Relaxed crystal structures

ScAlF6 (R-3), relaxed in r2SCAN:
{"group": "R-3", "cell": {"a": 5.22, "c": 13.234}, "sites": [["Al", "3a", 0, 0, 0], ["Sc", "3b", 0, 0, 0.5], ["F", "18f", 0.2329, 0.3138, 0.0787]]}

GaAlF6 (P312), relaxed in r2SCAN:
{"group": "P312", "cell": {"a": 4.657, "c": 4.369}, "sites": [["Al", "1a", 0, 0, 0], ["Ga", "1d", "1/3", "2/3", 0.5], ["F", "6l", 0.306, 0.3246, 0.2438]]}

GaAlF6 (P312), relaxed in PBE0:
{"group": "P312", "cell": {"a": 4.692, "c": 4.387}, "sites": [["Al", "1a", 0, 0, 0], ["Ga", "1d", "1/3", "2/3", 0.5], ["F", "6l", 0.3009, 0.3244, 0.2437]]}

ScAlF6 (P312), relaxed in r2SCAN:
{"group": "P312", "cell": {"a": 4.829, "c": 4.557}, "sites": [["Al", "1a", 0, 0, 0], ["Sc", "1d", "1/3", "2/3", 0.5], ["F", "6l", 0.2936, 0.3121, 0.2339]]}

MgSiF6 (P312), relaxed in r2SCAN:
{"group": "P312", "cell": {"a": 4.652, "c": 4.368}, "sites": [["Si", "1a", 0, 0, 0], ["Mg", "1d", "1/3", "2/3", 0.5], ["F", "6l", 0.291, 0.301, 0.2259]]}

InAlF6 (P312), relaxed in r2SCAN:
{"group": "P312", "cell": {"a": 4.863, "c": 4.599}, "sites": [["Al", "1a", 0, 0, 0], ["In", "1d", "1/3", "2/3", 0.5], ["F", "6l", 0.298, 0.3059, 0.2301]]}

GaAlF6 (R32), relaxed in r2SCAN:
{"group": "R32", "cell": {"a": 4.895, "c": 25.65}, "sites": [["Al", "6c", 0, 0, 0.3735], ["Ga", "6c", 0, 0, 0.1235], ["F", "9d", 0.5944, 0, 0], ["F", "9e", 0.6184, 0, 0.5], ["F", "18f", 0.0653, 0.3409, 0.0809]]}

GaAlF6 (Imma), relaxed in r2SCAN:
{"group": "Imma", "cell": {"a": 7.042, "b": 6.875, "c": 9.844}, "sites": [["Al", "4a", 0, 0, 0], ["Ga", "4c", 0.25, 0.25, 0.25], ["F", "4e", 0, 0.25, 0.9448], ["F", "4e", 0, 0.25, 0.3197], ["F", "16j", 0.1817, 0.0558, 0.1236]]}
